Relaxed surfaces of HgN10Y8La2 (I4/mmm)

Miller indices refer to the conventional cell with roughly a = 3.5 Å, c = 56.6 Å. A slab's termination, or an adsorbate's site, needn't be the most stable one. Unless it was free, the lattice is the bulk crystal's, which may come from another functional.

A (001) slab (2 Hg, 4 La, 20 N and 16 Y atoms), relaxed in r2SCAN:
42
Lattice="3.4815 0 0 0 6.9631 0 0 0 43.9294" pbc="T T F"
Hg 0 0.002 7.932
La 1.741 1.738 10.822
La 1.741 5.225 10.822
N 0 3.481 11.093
N 0 6.962 11.128
Y 0 0 13.433
N 1.741 1.743 13.411
Y 0 3.481 13.426
N 1.741 5.22 13.411
N 0 0 15.876
Y 1.741 1.741 15.864
N 0 3.482 15.872
Y 1.741 5.222 15.864
Y 0 0 18.303
N 1.741 1.741 18.303
Y 0 3.482 18.304
N 1.741 5.222 18.303
N 0 0 20.746
Y 1.741 1.741 20.744
N 0 3.482 20.745
Y 1.741 5.222 20.744
Y 0 0 23.185
N 1.741 1.741 23.184
Y 0 3.481 23.185
N 1.741 5.222 23.184
N 0 -0.001 25.626
Y 1.741 1.741 25.626
N 0 3.482 25.626
Y 1.741 5.222 25.626
Y 0 -0.001 28.066
N 1.741 1.741 28.053
Y 0 3.482 28.066
N 1.741 5.222 28.057
Y 1.741 1.741 30.496
N 0 3.484 30.519
Y 1.741 5.223 30.504
N 0 6.961 30.519
N 1.741 1.742 32.801
N 1.741 5.223 32.837
La 0 0.003 33.108
La 0 3.479 33.108
Hg 1.741 1.739 35.997

A (110) slab (5 Hg, 10 La, 50 N and 40 Y atoms), relaxed in r2SCAN:
105
Lattice="4.9236 0 0 -2.4618 28.2894 0 0 0 25.4873" pbc="T T F"
La 2.462 3.355 7.578
La 0 24.935 7.578
N 0 3.478 7.828
N 2.462 24.811 7.828
N 2.462 5.712 7.885
Y 0 5.765 7.935
Y 2.462 8.133 7.926
Y 0 10.526 7.924
Y 2.462 12.937 7.916
Y 0 15.352 7.916
Y 2.462 17.763 7.924
Y 0 20.156 7.926
Y 2.462 22.525 7.935
N 0 22.578 7.885
N 0 8.146 7.964
N 2.462 10.525 7.961
N 0 12.942 7.958
N 2.462 15.347 7.958
N 0 17.764 7.961
N 2.462 20.143 7.964
Hg 0 0 8.309
La 0 2.935 10.144
N 2.462 3.294 10.089
N 0 24.996 10.089
La 2.462 25.354 10.144
Y 2.462 5.601 10.298
N 0 5.665 10.262
Y 0 8.07 10.326
N 2.462 8.084 10.282
N 0 10.517 10.288
Y 2.462 10.506 10.313
Y 0 12.933 10.305
N 2.462 12.932 10.283
N 0 15.357 10.283
Y 2.462 15.357 10.305
Y 0 17.783 10.313
N 2.462 17.772 10.288
N 0 20.206 10.282
Y 2.462 20.22 10.326
N 2.462 22.625 10.262
Y 0 22.688 10.298
Hg 2.462 0 10.581
Hg 0 0 12.744
La 2.462 2.954 12.744
N 0 3.291 12.744
Y 0 5.564 12.744
N 2.462 5.577 12.744
Y 2.462 8.043 12.744
N 0 8.086 12.744
Y 0 10.497 12.744
N 2.462 10.497 12.744
N 0 12.936 12.744
Y 2.462 12.931 12.744
Y 0 15.359 12.744
N 2.462 15.353 12.744
N 0 17.792 12.744
Y 2.462 17.793 12.744
Y 0 20.247 12.744
N 2.462 20.203 12.744
N 0 22.713 12.744
Y 2.462 22.726 12.744
N 2.462 24.998 12.744
La 0 25.336 12.744
Hg 2.462 0 14.906
Y 2.462 5.601 15.189
N 0 5.665 15.225
Y 0 8.07 15.161
N 2.462 8.084 15.205
N 0 10.517 15.2
Y 2.462 10.506 15.175
Y 0 12.933 15.182
N 2.462 12.932 15.204
N 0 15.357 15.204
Y 2.462 15.357 15.182
Y 0 17.783 15.175
N 2.462 17.772 15.2
N 0 20.206 15.205
Y 2.462 20.22 15.161
N 2.462 22.625 15.225
Y 0 22.688 15.189
La 0 2.935 15.343
La 2.462 25.354 15.343
N 2.462 3.294 15.399
N 0 24.996 15.399
Hg 0 0 17.178
N 0 8.146 17.523
N 2.462 10.525 17.526
N 0 12.942 17.529
N 2.462 15.347 17.529
N 0 17.764 17.526
N 2.462 20.143 17.523
N 2.462 5.712 17.602
Y 0 5.765 17.552
Y 2.462 8.133 17.561
Y 0 10.526 17.563
Y 2.462 12.937 17.571
Y 0 15.352 17.571
Y 2.462 17.763 17.563
Y 0 20.156 17.561
Y 2.462 22.525 17.552
N 0 22.578 17.602
N 0 3.478 17.659
N 2.462 24.811 17.659
La 2.462 3.355 17.91
La 0 24.935 17.91

A (114) slab (5 Hg, 10 La, 50 N and 40 Y atoms), relaxed in r2SCAN with the first 43 atoms held:
105
Lattice="4.9236 0 0 2.4618 28.7147 0 0 0 29.19" pbc="T T F"
Hg 2.462 27.026 12.17
Y 2.462 13.875 12.379
N 4.924 13.868 12.378
La 2.462 1.191 12.671
N 4.924 1.548 12.733
N 2.462 16.269 12.796
Y 4.924 16.286 12.799
N 2.462 3.838 13.131
Y 4.924 3.813 13.127
Y 2.462 18.699 13.219
N 4.924 18.66 13.212
Y 2.462 6.217 13.545
N 4.924 6.256 13.552
N 2.462 21.077 13.633
Y 4.924 21.103 13.637
N 2.462 8.647 13.968
Y 4.924 8.629 13.965
N 4.924 23.367 14.032
La 2.462 23.725 14.094
Y 2.462 11.041 14.385
N 4.924 11.048 14.386
Hg 4.924 26.604 14.595
N 2.462 13.446 14.804
Y 4.924 13.453 14.805
La 4.924 0.769 15.096
N 2.462 1.126 15.158
N 4.924 15.846 15.221
Y 2.462 15.864 15.225
Y 2.462 3.391 15.552
N 4.924 3.416 15.557
N 2.462 18.238 15.638
Y 4.924 18.277 15.644
N 2.462 5.833 15.978
Y 4.924 5.795 15.971
Y 2.462 20.68 16.063
N 4.924 20.655 16.058
Y 2.462 8.207 16.391
N 4.924 8.225 16.394
N 2.462 22.945 16.457
La 4.924 23.303 16.519
N 2.462 10.626 16.812
Y 4.924 10.619 16.81
Hg 2.462 26.182 17.02
La 2.462 2.539 7.625
N 4.924 2.59 7.909
N 2.462 4.788 8.355
Y 4.924 4.828 8.411
Y 2.462 7.158 8.818
N 4.924 7.168 8.859
Y 4.924 9.514 9.23
N 2.462 9.514 9.265
Y 2.462 11.887 9.633
N 4.924 11.899 9.675
Y 4.924 14.274 10.042
La 4.924 1.668 10.085
N 2.462 1.996 10.069
N 2.462 14.278 10.08
Hg 4.924 27.449 10.102
Y 2.462 16.667 10.459
N 4.924 16.672 10.493
Y 2.462 4.246 10.716
N 4.924 4.307 10.681
N 2.462 19.026 10.908
Y 4.924 19.044 10.867
N 2.462 6.693 11.12
Y 4.924 6.676 11.167
Y 2.462 21.409 11.309
N 4.924 21.458 11.276
La 4.924 23.86 11.456
Y 2.462 9.078 11.58
N 4.924 9.09 11.552
N 2.462 23.649 11.67
N 2.462 11.48 11.957
Y 4.924 11.476 11.992
Y 2.462 13.018 17.198
N 4.924 13.013 17.233
N 4.924 0.844 17.519
N 2.462 15.403 17.638
Y 4.924 15.415 17.609
La 2.462 0.634 17.734
N 2.462 3.035 17.914
Y 4.924 3.085 17.881
Y 2.462 17.818 18.023
N 4.924 17.8 18.07
Y 2.462 5.45 18.323
N 4.924 5.467 18.282
N 2.462 20.187 18.509
Y 4.924 20.247 18.474
N 2.462 7.821 18.697
Y 4.924 7.826 18.731
Y 2.462 10.22 19.148
N 4.924 10.215 19.11
N 4.924 22.498 19.121
La 2.462 22.825 19.105
Hg 4.924 25.759 19.088
N 2.462 12.594 19.515
Y 4.924 12.606 19.557
N 4.924 14.979 19.925
Y 2.462 14.98 19.96
N 2.462 17.326 20.331
Y 4.924 17.335 20.372
Y 2.462 19.665 20.779
N 4.924 19.705 20.835
N 2.462 21.903 21.281
La 4.924 21.955 21.565

A (001) slab (1 Hg, 2 La, 10 N and 8 Y atoms), relaxed in r2SCAN with the first 14 atoms held:
21
Lattice="3.4815 0 0 0 3.4815 0 0 0 41.007" pbc="T T F"
Y 0 0 12.922
N 1.741 1.741 12.961
N 0 0 15.388
Y 1.741 1.741 15.37
Y 0 0 17.818
N 1.741 1.741 17.825
N 0 0 20.259
Y 1.741 1.741 20.266
Y 0 0 22.714
N 1.741 1.741 22.696
N 0 0 25.123
Y 1.741 1.741 25.163
Y 0 0 27.603
N 1.741 1.741 27.577
La 0 0 7.908
N 1.741 1.741 8.173
N 0 0 10.474
Y 1.741 1.741 10.499
N 0 0 29.904
La 1.741 1.741 30.244
Hg 0 0 33.184

A (112) slab (5 Hg, 10 La, 50 N and 40 Y atoms), relaxed in r2SCAN with the first 36 atoms held:
105
Lattice="4.9236 0 0 0 28.3963 0 0 0 27.6494" pbc="T T F"
N 2.462 19.723 11.773
Y 0 19.762 11.776
N 0 22.167 11.985
Y 2.462 22.193 11.988
N 2.462 24.483 12.187
La 0 24.845 12.218
Hg 2.462 27.756 12.472
La 0 2.271 12.725
N 2.462 2.633 12.757
N 0 4.948 12.958
Y 2.462 4.923 12.956
Y 0 7.354 13.167
N 2.462 7.393 13.171
N 0 9.811 13.381
Y 2.462 9.793 13.38
Y 0 12.232 13.592
N 2.462 12.239 13.593
N 0 14.664 13.804
Y 2.462 14.67 13.804
Y 0 17.109 14.016
N 2.462 17.091 14.015
N 0 19.51 14.225
Y 2.462 19.549 14.229
Y 0 21.979 14.44
N 2.462 21.954 14.438
N 0 24.269 14.639
La 2.462 24.631 14.671
Hg 0 27.543 14.924
La 2.462 2.058 15.178
N 0 2.42 15.209
Y 0 4.709 15.408
N 2.462 4.735 15.411
Y 2.462 7.14 15.62
N 0 7.179 15.623
Y 0 9.58 15.832
N 2.462 9.598 15.834
La 0 3.194 7.59
N 2.462 3.27 7.856
N 0 5.506 8.12
Y 2.462 5.542 8.175
Y 0 7.895 8.378
N 2.462 7.911 8.419
N 0 10.285 8.623
Y 2.462 10.278 8.587
Y 0 12.681 8.792
N 2.462 12.693 8.833
N 0 15.095 9.04
Y 2.462 15.09 9.002
Y 0 17.497 9.211
N 2.462 17.514 9.246
N 0 19.899 9.449
Y 2.462 19.894 9.409
Y 0 22.297 9.643
N 2.462 22.356 9.607
La 2.462 24.744 9.589
N 0 24.571 9.803
N 0 2.881 10.037
La 2.462 2.523 10.11
Y 0 5.154 10.518
N 2.462 5.217 10.483
Hg 0 27.869 10.464
N 0 7.633 10.713
Y 2.462 7.611 10.76
N 2.462 10.055 10.938
Y 0 10.04 10.965
N 0 12.469 11.145
Y 2.462 12.463 11.171
Y 0 14.887 11.38
N 2.462 14.889 11.353
N 0 17.307 11.558
Y 2.462 17.314 11.593
Y 2.462 12.012 16.018
N 0 12.015 16.051
Y 0 14.439 16.227
N 2.462 14.437 16.254
Y 2.462 16.864 16.435
N 0 16.852 16.46
Y 0 19.292 16.64
N 2.462 19.272 16.687
N 0 21.69 16.917
Y 2.462 21.745 16.88
Hg 2.462 27.453 17.026
N 2.462 24.014 17.345
La 0 24.36 17.257
N 2.462 2.336 17.595
La 0 2.153 17.822
N 0 4.556 17.792
Y 2.462 4.605 17.754
N 2.462 7.008 17.95
Y 0 6.999 17.993
N 0 9.39 18.162
Y 2.462 9.403 18.195
Y 0 11.817 18.401
N 2.462 11.811 18.361
N 0 14.217 18.566
Y 2.462 14.224 18.605
Y 0 16.629 18.812
N 2.462 16.626 18.776
N 0 19.004 18.982
Y 2.462 19.014 19.023
Y 0 21.372 19.229
N 2.462 21.412 19.282
Hg 0 27.112 19.359
N 0 23.649 19.535
La 2.462 23.739 19.795

A (116) slab (5 Hg, 10 La, 50 N and 40 Y atoms), relaxed in r2SCAN with the first 62 atoms held:
105
Lattice="4.9236 0 0 0 29.2376 0 0 0 30.8375" pbc="T T F"
Y 0 7.646 12.109
N 2.462 7.663 12.114
N 0 17.704 12.191
Y 2.462 17.742 12.201
La 0 28.956 12.584
N 2.462 0.07 12.676
N 0 10.021 12.729
Y 2.462 10.014 12.728
Y 0 20.103 12.817
N 2.462 20.079 12.811
N 0 2.318 13.263
Y 2.462 2.294 13.256
Y 0 12.383 13.346
N 2.462 12.376 13.344
N 0 22.327 13.398
La 2.462 22.679 13.49
Y 0 4.655 13.873
N 2.462 4.693 13.883
N 0 14.734 13.96
Y 2.462 14.751 13.964
Hg 0 25.506 14.228
N 0 7.041 14.496
Y 2.462 7.024 14.491
Y 0 17.121 14.583
N 2.462 17.083 14.573
La 2.462 28.334 14.966
Y 0 9.392 15.11
N 2.462 9.399 15.111
N 0 28.685 15.058
N 0 19.457 15.193
Y 2.462 19.481 15.199
Y 0 1.672 15.638
N 2.462 1.697 15.645
N 0 11.754 15.726
Y 2.462 11.761 15.728
N 2.462 21.706 15.78
La 0 22.057 15.872
Y 2.462 4.033 16.255
N 0 4.071 16.265
Y 0 14.129 16.346
N 2.462 14.112 16.342
Hg 2.462 24.885 16.61
Y 0 6.402 16.873
N 2.462 6.42 16.878
N 0 16.461 16.955
Y 2.462 16.499 16.965
La 0 27.712 17.348
N 2.462 28.064 17.44
N 0 8.777 17.493
Y 2.462 8.771 17.492
N 2.462 18.835 17.575
Y 0 18.86 17.581
N 0 1.075 18.027
Y 2.462 1.05 18.02
Y 0 11.139 18.11
N 2.462 11.132 18.108
N 0 21.084 18.162
La 2.462 21.435 18.253
Y 0 3.411 18.637
N 2.462 3.449 18.647
N 0 13.49 18.724
Y 2.462 13.508 18.728
La 0 1.471 7.67
N 2.462 1.495 7.958
N 0 3.653 8.573
Y 2.462 3.684 8.638
Y 0 5.97 9.219
N 2.462 5.983 9.267
Y 2.462 8.289 9.823
N 0 8.29 9.859
La 2.462 0.399 10.032
N 0 0.739 10.081
Hg 0 26.505 10.104
Y 0 10.633 10.438
N 2.462 10.634 10.474
Y 0 2.917 10.888
N 2.462 2.984 10.859
N 0 12.979 11.083
Y 2.462 12.988 11.051
N 0 5.326 11.482
Y 2.462 5.302 11.532
N 2.462 15.335 11.689
Y 0 15.352 11.653
Hg 2.462 26.113 12.177
Hg 0 24.256 18.624
N 0 5.818 19.149
Y 2.462 5.801 19.184
Y 0 15.849 19.305
N 2.462 15.829 19.356
Y 0 8.165 19.786
N 2.462 8.175 19.755
N 0 18.174 19.984
Y 2.462 18.233 19.95
N 0 10.52 20.364
Y 2.462 10.519 20.399
N 2.462 20.424 20.75
La 0 20.725 20.795
Y 0 12.862 21.014
N 2.462 12.863 20.978
N 0 15.168 21.57
Y 2.462 15.179 21.618
Y 0 17.461 22.204
N 2.462 17.495 22.265
N 0 19.648 22.883
La 2.462 19.674 23.168
